Relaxed structures: β-Al0.25Ga1.75O3/β-Al1.5In0.5O3 on β-Al0.75Ga1.25O3(010)

Each layer is strained to the substrate's lattice, and an alloy is one ordered cell. In a superlattice, the layers' middles were held while the interfaces relaxed.

Bulk beta-Al1.5In0.5O3, strained in its (010) plane (Al1.5In0.5O3), relaxed in r2SCAN:
{"group": "P2/m", "cell": {"a": 5.738, "b": 3.079, "c": 12.07, "beta": 103.58}, "sites": [["Al", "2m", 0.2949, 0, 0.084], ["Al", "2n", 0.1512, 0.5, 0.8542], ["Al", "2n", 0.1983, 0.5, 0.4021], ["In", "2m", 0.3359, 0, 0.6617], ["O", "2m", 0.0475, 0, 0.1485], ["O", "2m", 0.2238, 0, 0.4782], ["O", "2m", 0.3915, 0, 0.8451], ["O", "2n", 0.0905, 0.5, 0.6888], ["O", "2n", 0.2599, 0.5, 0.0094], ["O", "2n", 0.4219, 0.5, 0.33]]}

A superlattice of the two layers (25 Al, 24 Ga, 7 In and 84 O atoms), relaxed in r2SCAN:
140
Lattice="5.738 0 0 -2.9034 11.7321 0 0 0 21.3926" pbc="T T T"
Al 2.902 3.96 0.038
In -0.128 7.745 0.029
O -1.414 11.666 1.443
O 4.267 0.092 1.497
Ga 1.35 1.843 1.469
O 1.59 3.829 1.5
O 4.05 3.941 1.532
Ga -0.043 4.723 1.508
Ga 2.816 6.817 1.52
Ga 1.561 9.921 1.474
O 1.331 7.924 1.59
O -1.407 7.808 1.659
Ga 4.307 1.083 3.031
O 0.164 1.975 3.007
O 2.74 2.077 3.027
O 0.015 5.788 3.011
O 2.779 5.809 3.044
O 0.124 9.712 3.027
O 2.694 9.85 3.028
Ga -1.436 10.698 3.011
Al 2.927 3.972 3.051
Ga -0.111 7.726 3.072
O 4.266 0.056 4.55
Ga 1.355 1.897 4.55
O 1.598 3.863 4.55
O 4.08 3.942 4.55
Ga -0.03 4.769 4.55
Ga 2.838 6.871 4.55
O -1.322 7.79 4.55
O 1.275 7.874 4.55
Ga 1.501 9.858 4.55
O -1.416 11.715 4.55
Ga 4.302 1.085 6.067
O 0.151 1.986 6.067
O 2.745 2.092 6.067
Al 2.94 3.997 6.067
O 0.018 5.799 6.067
O 2.81 5.84 6.067
Ga -0.121 7.712 6.067
O 0.113 9.698 6.067
O 2.696 9.794 6.067
Ga -1.454 10.683 6.067
O 4.271 0.078 7.594
Ga 1.342 1.87 7.604
O 1.588 3.85 7.584
O 4.087 3.941 7.557
Ga -0.031 4.792 7.606
Ga 2.836 6.862 7.586
O -1.322 7.771 7.565
O 1.283 7.88 7.577
Ga 1.507 9.891 7.596
O -1.405 11.705 7.585
Al 2.923 3.952 9.035
Ga -0.095 7.745 9.043
Ga 4.305 1.079 9.137
O 2.727 2.05 9.142
O 2.783 5.816 9.104
O 0.125 9.735 9.091
O 2.693 9.857 9.117
Ga -1.441 10.713 9.136
O 0.203 1.875 9.171
O 0.044 5.799 9.16
O 4.188 3.94 10.401
O 1.485 3.756 10.506
O -1.364 7.856 10.469
O 1.322 7.955 10.529
Al -0.004 4.73 10.568
Ga 2.839 6.919 10.569
O 4.268 0.104 10.687
Al 1.342 1.808 10.668
Ga 1.544 9.943 10.67
O -1.422 11.69 10.69
O 2.706 1.864 12.143
In 2.946 3.998 12.087
O 0.022 5.559 12.146
In -0.093 7.707 12.112
Al 4.305 1.027 12.19
O 0.155 1.819 12.167
O 2.775 6.098 12.226
O 0.129 9.873 12.214
O 2.726 9.933 12.226
Al -1.44 10.748 12.194
O 4.28 0.109 13.695
Al 1.291 1.747 13.715
O 1.43 3.662 13.681
O 4.258 3.835 13.686
Al 0.006 4.697 13.698
Al 2.827 7.032 13.719
O -1.414 7.863 13.688
O 1.41 8.067 13.685
Al 1.534 10.001 13.716
O -1.434 11.652 13.707
Al 4.284 0.986 15.235
O 0.148 1.742 15.235
O 2.686 1.818 15.235
In 2.886 3.968 15.235
O 0.071 5.61 15.235
O 2.763 6.122 15.235
In -0.052 7.764 15.235
O 0.149 9.914 15.235
O 2.686 9.99 15.235
Al -1.45 10.746 15.235
O 4.274 0.111 16.775
Al 1.28 1.71 16.775
O 1.401 3.651 16.775
O 4.252 3.871 16.775
Al 0.002 4.718 16.775
Al 2.833 7.014 16.775
O -1.418 7.861 16.775
O 1.433 8.081 16.775
Al 1.554 10.022 16.775
O -1.439 11.621 16.775
Al 4.298 1.007 18.293
O 0.148 1.8 18.312
O 2.698 1.845 18.318
O 0.015 5.556 18.337
O 2.734 6.103 18.283
In -0.069 7.718 18.334
O 0.145 9.885 18.312
O 2.696 9.979 18.297
Al -1.443 10.74 18.311
In 2.918 3.989 18.365
O 4.276 0.073 19.784
Al 1.34 1.79 19.812
Al 1.541 9.971 19.806
O -1.421 11.679 19.826
Al -0.028 4.664 19.887
Al 2.799 6.924 19.857
O -1.471 7.818 19.856
O 1.416 8.025 19.865
O 1.479 3.726 19.951
O 4.152 3.908 20.052
Ga 4.298 1.063 21.328
O 0.19 1.876 21.303
O 2.719 2.038 21.332
O 0.043 5.662 21.321
O 2.776 5.878 21.303
O 0.128 9.879 21.305
O 2.723 9.937 21.299
Al -1.444 10.748 21.323
